Relaxed point defects in Na8SiMg9Al6P16 (Cm)

Each is one defect in a periodic cell, named by the atoms that it adds and removes. Nearby atoms may have rearranged, and its site needn't be the most stable one. Unless it was free, the lattice is the bulk crystal's, which may come from another functional.

Mg in place of one Al atom (Al29Mg46Na40P80Si5, charge -1), relaxed in r2SCAN:
200
Lattice="-14.2875 0 -7.1592 0 16.4216 0 7.1169 8.2108 -14.2025" pbc="T T T"
Na -7.125 8.217 -19.637
Na -7.145 12.389 -19.592
Na -7.164 20.477 -19.58
Na -7.088 16.428 -19.506
P -1.893 14.327 -18.473
Mg -4.661 10.383 -18.419
P -1.997 18.522 -18.444
Mg -4.63 22.468 -18.44
P -2.029 10.066 -18.326
Mg -4.539 14.374 -18.341
Al -4.462 18.497 -18.293
P -2.006 22.792 -18.336
P -5.136 8.196 -17.303
Si -2.804 8.216 -17.268
P -5.214 16.538 -17.255
Mg -2.658 12.291 -17.183
Mg -2.589 16.39 -17.213
Mg -2.608 20.607 -17.169
P -5.23 20.401 -17.079
P -5.293 12.388 -17.014
Na -0.086 10.212 -16.07
Na -7.156 14.455 -16.11
Na -7.175 18.406 -16.092
Na -0.067 22.654 -16.067
Na -7.134 6.084 -16.009
Na -7.124 10.337 -15.986
Na -0.028 14.286 -16.019
Na -0.03 18.539 -15.987
P -2.03 8.209 -15.109
P -9.163 16.417 -15.142
P 5.118 16.427 -15.094
Mg -4.676 8.209 -14.857
P -9.058 8.214 -14.752
Mg 2.593 8.215 -14.831
P -9.178 12.198 -14.759
Al -4.532 12.311 -14.783
Al 2.651 12.271 -14.772
Mg -4.556 16.437 -14.846
Mg 2.471 16.42 -14.848
Al -4.503 20.492 -14.783
P -9.174 20.647 -14.764
Al 2.642 20.571 -14.767
P 5.214 8.209 -14.702
P 5.11 12.196 -14.709
P -2.053 12.419 -14.732
P -1.933 16.414 -14.725
P -2.041 20.404 -14.728
P 5.105 20.646 -14.707
P -5.309 6.014 -13.727
Mg -2.697 6.205 -13.677
Mg -2.703 10.21 -13.663
P -5.31 10.373 -13.684
P 1.841 14.22 -13.733
Mg -9.825 14.415 -13.708
Mg 4.461 14.421 -13.663
Mg -9.826 18.422 -13.719
Mg 4.452 18.423 -13.658
P 1.836 18.621 -13.727
Al -9.761 6.214 -13.639
Al -9.761 10.213 -13.636
Al 4.517 10.212 -13.588
Al -2.636 14.409 -13.62
Al -2.627 18.41 -13.606
Al 4.513 22.634 -13.587
P 2.035 10.311 -13.515
P -5.109 14.313 -13.533
P -5.103 18.531 -13.514
P 2.033 22.536 -13.516
Na -7.111 8.204 -12.505
Na -0.05 12.266 -12.48
Na -7.173 12.364 -12.484
Na 0.014 16.412 -12.512
Na -7.179 20.472 -12.479
Na -0.047 20.568 -12.467
Na 0.002 8.22 -12.397
Na -7.124 16.414 -12.427
P -9.113 6.12 -11.376
P -9.111 10.306 -11.375
Mg -11.766 18.587 -11.372
Mg -4.633 6.031 -11.312
Al -11.572 6.168 -11.26
Al -11.565 10.253 -11.255
P 5.163 10.303 -11.328
Mg -4.631 10.377 -11.29
Mg -11.764 14.24 -11.348
Mg 2.515 14.241 -11.312
P -1.976 14.326 -11.349
P -9.143 18.26 -11.254
P -1.969 18.51 -11.339
Mg 2.509 18.598 -11.306
P 5.162 22.541 -11.325
Al 2.707 6.171 -11.199
P -2.008 6.361 -11.21
P -2.005 10.054 -11.196
Al 2.713 10.258 -11.2
Al -4.433 14.376 -11.226
P -9.143 14.568 -11.242
P 5.134 14.578 -11.198
P 5.128 18.273 -11.195
Al -4.427 18.469 -11.21
P -12.296 8.219 -10.26
P -5.121 8.2 -10.168
P 1.979 8.214 -10.192
P -12.259 16.419 -10.225
Si -9.926 16.418 -10.177
P -5.157 16.421 -10.205
P 2.014 16.418 -10.182
Mg -9.739 4.033 -10.095
Mg -2.591 4.168 -10.054
P -12.364 4.271 -10.061
Mg -9.667 8.214 -10.095
Si -2.79 8.206 -10.134
Mg 4.613 8.215 -10.058
Mg -2.595 12.255 -10.057
Mg -9.729 12.38 -10.077
Mg -2.528 16.414 -10.079
Si 4.35 16.421 -10.133
P -5.217 3.919 -9.966
P -12.355 12.128 -10.006
P 1.922 12.134 -9.96
Mg 4.563 12.386 -10.038
P -5.222 12.505 -9.966
Mg 4.544 20.46 -10.04
P 1.915 20.715 -9.963
Na -0.052 6.238 -8.956
Na -0.049 10.182 -8.954
Na -7.195 14.453 -8.981
Na -7.202 18.406 -8.98
Na -7.147 6.078 -8.851
Na -7.141 10.333 -8.872
Na 0.007 14.29 -8.87
Na 0.009 18.541 -8.875
P -2.006 8.21 -7.985
P -9.152 16.43 -8.027
Al -11.645 4.161 -7.751
Mg -11.675 8.22 -7.787
Mg -11.797 16.434 -7.774
Al -4.478 4.061 -7.675
P -9.177 4.229 -7.666
Mg -4.66 8.207 -7.73
Mg 2.609 8.216 -7.726
Al -11.622 12.269 -7.697
Al 2.655 12.271 -7.663
Al -4.488 12.363 -7.674
Mg -4.534 16.424 -7.739
Mg 2.484 16.417 -7.74
Al 2.652 20.571 -7.666
P -2.013 3.979 -7.619
P -9.06 8.216 -7.63
P -9.161 12.199 -7.643
P -2.024 12.439 -7.62
P -1.912 16.417 -7.611
P -12.433 2.205 -6.661
P -12.424 14.229 -6.659
Mg -9.829 2.028 -6.591
P -5.273 6.005 -6.626
P -12.273 6.115 -6.592
Mg -2.674 6.199 -6.563
Mg -2.68 10.221 -6.566
P -5.29 10.414 -6.627
P 1.847 14.221 -6.613
Mg -9.813 14.42 -6.598
P 1.847 18.617 -6.63
Al -9.792 6.205 -6.493
Al -9.756 10.209 -6.505
Al -2.615 14.422 -6.495
Al -2.609 18.418 -6.495
P -5.086 2.1 -6.419
P 2.046 6.116 -6.423
P -12.23 10.32 -6.441
P 2.044 10.313 -6.412
P -5.094 14.326 -6.42
Na -7.182 4.082 -5.354
Na -7.143 8.169 -5.377
Na -7.175 12.355 -5.352
Na 0.037 16.411 -5.391
Na -0.013 4.161 -5.349
Na 0.019 8.211 -5.287
Na -0.022 12.268 -5.345
Na -7.126 16.435 -5.293
P -1.954 2.091 -4.233
Mg -4.623 6.031 -4.206
Mg -4.62 10.39 -4.209
P -1.961 14.327 -4.231
Al -4.411 2.043 -4.103
P -1.989 6.365 -4.098
P -1.992 10.064 -4.104
Al -4.419 14.381 -4.103
P -5.102 8.213 -3.088
P -5.145 16.423 -3.093
Si -2.776 8.214 -3.037
Mg -2.514 16.422 -2.965
P -5.196 3.914 -2.862
Mg -2.574 4.173 -2.943
Mg -2.582 12.249 -2.942
P -5.209 12.505 -2.862
Na 0.024 2.138 -1.753
Na -0.002 6.252 -1.841
Na -0.032 10.187 -1.842
Na 0.024 14.281 -1.747

Al in place of one Si atom (Al31Mg45Na40P80Si4, charge -1), relaxed in r2SCAN:
200
Lattice="-14.2875 0 -7.1592 0 16.4216 0 7.1169 8.2108 -14.2025" pbc="T T T"
Na -7.1 8.213 -19.588
Na -7.147 12.342 -19.581
Na -7.146 20.507 -19.579
Na -7.117 16.424 -19.516
P -1.97 14.351 -18.463
P -1.968 18.492 -18.464
P -1.957 10.149 -18.381
Mg -4.582 10.345 -18.419
Mg -4.582 22.498 -18.418
P -1.957 22.693 -18.379
Al -4.423 14.38 -18.325
Al -4.421 18.465 -18.325
P -5.231 8.211 -17.297
Al -2.741 8.21 -17.256
P -5.162 16.422 -17.313
Mg -2.574 12.258 -17.192
Mg -2.531 16.422 -17.188
Mg -2.574 20.584 -17.191
P -5.209 12.501 -17.091
P -5.209 20.343 -17.091
Na -0.099 10.159 -16.099
Na -7.174 14.435 -16.093
Na -7.172 18.399 -16.098
Na -0.098 22.681 -16.094
Na -7.092 6.134 -16.026
Na -7.093 10.288 -16.027
Na -0.005 14.282 -15.974
Na -0.003 18.568 -15.975
P -9.145 16.421 -15.132
P 5.126 16.422 -15.084
P -1.954 8.21 -14.991
Mg -4.601 8.211 -14.893
P -9.06 8.21 -14.75
Mg 2.592 8.211 -14.824
P -9.161 12.191 -14.759
Al 2.655 12.27 -14.762
Al -4.478 12.352 -14.793
Mg -4.532 16.421 -14.846
Mg 2.478 16.422 -14.838
Al -4.478 20.491 -14.794
P -9.16 20.649 -14.759
Al 2.655 20.575 -14.762
P 5.224 8.21 -14.689
P 5.119 12.196 -14.703
P -2.023 12.44 -14.733
P -1.913 16.421 -14.72
P -2.023 20.402 -14.732
P 5.119 20.646 -14.702
P -5.274 6.012 -13.735
Mg -2.652 6.215 -13.651
Mg -2.654 10.206 -13.652
P -5.276 10.409 -13.735
P 1.848 14.223 -13.717
Mg -9.813 14.412 -13.704
Mg 4.462 14.414 -13.653
Mg -9.813 18.43 -13.704
Mg 4.462 18.429 -13.653
P 1.85 18.622 -13.717
Al -9.751 6.215 -13.638
Al -9.751 10.205 -13.638
Al 4.523 10.21 -13.58
Al -2.612 14.417 -13.608
Al -2.614 18.424 -13.608
Al 4.522 22.633 -13.579
P 2.048 10.313 -13.51
P -5.09 14.323 -13.531
P -5.091 18.52 -13.531
P 2.047 22.531 -13.51
Na -7.084 8.207 -12.552
Na -0.029 12.252 -12.465
Na -7.155 12.36 -12.495
Na 0.023 16.431 -12.497
Na -7.151 20.48 -12.493
Na -0.029 20.577 -12.463
Na -0.029 8.22 -12.435
Na -7.104 16.419 -12.412
P -9.099 6.119 -11.379
P -9.099 10.299 -11.38
Mg -4.611 6.03 -11.316
P 5.167 10.307 -11.319
Mg -4.612 10.392 -11.316
Mg -11.754 14.248 -11.343
Mg 2.519 14.243 -11.297
P -1.962 14.327 -11.339
P -1.963 18.515 -11.339
Mg -11.755 18.596 -11.344
Mg 2.521 18.601 -11.295
P 5.166 22.537 -11.318
Al -11.555 6.169 -11.247
Al 2.717 6.168 -11.196
P -1.993 6.355 -11.172
P -1.995 10.068 -11.172
Al -11.555 10.253 -11.247
Al 2.719 10.255 -11.196
Al -4.418 14.38 -11.216
P -9.13 14.573 -11.242
P 5.143 14.575 -11.189
P -9.131 18.268 -11.242
P 5.144 18.268 -11.19
Al -4.419 18.463 -11.216
P -12.284 8.211 -10.233
P -5.108 8.211 -10.183
P 1.983 8.212 -10.191
P -12.245 16.421 -10.211
Si -9.912 16.421 -10.166
P -5.144 16.422 -10.2
P 2.028 16.422 -10.169
Mg -9.721 4.044 -10.093
Mg -9.65 8.21 -10.105
Si -2.774 8.211 -10.122
Mg 4.628 8.211 -10.056
Mg -9.719 12.376 -10.092
Mg -2.517 16.421 -10.071
Si 4.362 16.421 -10.122
P -5.208 3.914 -9.966
Mg -2.583 4.168 -10.04
P -12.351 4.294 -10.01
P -12.348 12.129 -10.01
Mg -2.585 12.255 -10.04
Mg 4.559 12.381 -10.033
P -5.21 12.509 -9.966
Mg 4.56 20.462 -10.032
P 1.927 12.132 -9.95
P 1.927 20.713 -9.949
Na -7.181 14.455 -8.969
Na -7.184 18.398 -8.97
Na -7.119 6.078 -8.89
Na -0.035 6.241 -8.941
Na -0.035 10.184 -8.943
Na -7.118 10.339 -8.892
Na 0.011 14.292 -8.86
Na 0.012 18.554 -8.861
P -2 8.21 -7.968
P -9.137 16.421 -8.024
Mg -11.653 8.212 -7.762
Mg -11.771 16.422 -7.756
Al -4.475 4.053 -7.667
Al -11.607 4.152 -7.708
P -9.149 4.246 -7.672
Mg -4.65 8.211 -7.737
Mg 2.616 8.211 -7.723
P -9.147 12.174 -7.672
Al -11.605 12.271 -7.707
Al 2.667 12.272 -7.655
Al -4.477 12.369 -7.667
Mg -4.521 16.423 -7.732
Mg 2.495 16.422 -7.724
Al 2.667 20.571 -7.654
P -2.01 3.981 -7.607
P -9.034 8.21 -7.645
P -2.011 12.44 -7.607
P -1.896 16.421 -7.603
P -12.403 2.208 -6.654
P -12.401 14.215 -6.654
Mg -9.782 2.034 -6.587
P -5.284 6.003 -6.621
Mg -2.672 6.2 -6.557
Mg -2.672 10.221 -6.557
P -5.286 10.419 -6.621
P 1.862 14.222 -6.606
Mg -9.781 14.388 -6.587
P 1.86 18.621 -6.606
Al -9.735 6.216 -6.523
Al -9.734 10.205 -6.523
Al -2.602 14.424 -6.485
Al -2.601 18.418 -6.485
P -5.074 2.094 -6.415
P -12.214 6.114 -6.446
P 2.053 6.113 -6.404
P -12.215 10.309 -6.445
P 2.053 10.31 -6.404
P -5.074 14.33 -6.415
Na -7.104 8.205 -5.404
Na 0.049 16.414 -5.373
Na -7.182 4.028 -5.346
Na -0.018 4.161 -5.341
Na 0.029 8.206 -5.279
Na -0.017 12.269 -5.341
Na -7.182 12.403 -5.345
Na -7.155 16.42 -5.275
P -1.947 2.089 -4.223
Mg -4.611 6.026 -4.2
Mg -4.612 10.396 -4.202
P -1.947 14.33 -4.223
Al -4.408 2.042 -4.097
P -1.984 6.361 -4.093
P -1.984 10.06 -4.093
Al -4.408 14.381 -4.097
P -5.099 8.212 -3.081
P -5.131 16.422 -3.091
Si -2.768 8.211 -3.032
Mg -2.506 16.421 -2.951
P -5.192 3.918 -2.851
Mg -2.571 4.167 -2.935
Mg -2.572 12.253 -2.934
P -5.193 12.505 -2.852
Na -0.031 6.238 -1.837
Na -0.029 10.195 -1.837
Na 0.041 2.129 -1.736
Na 0.041 14.286 -1.732
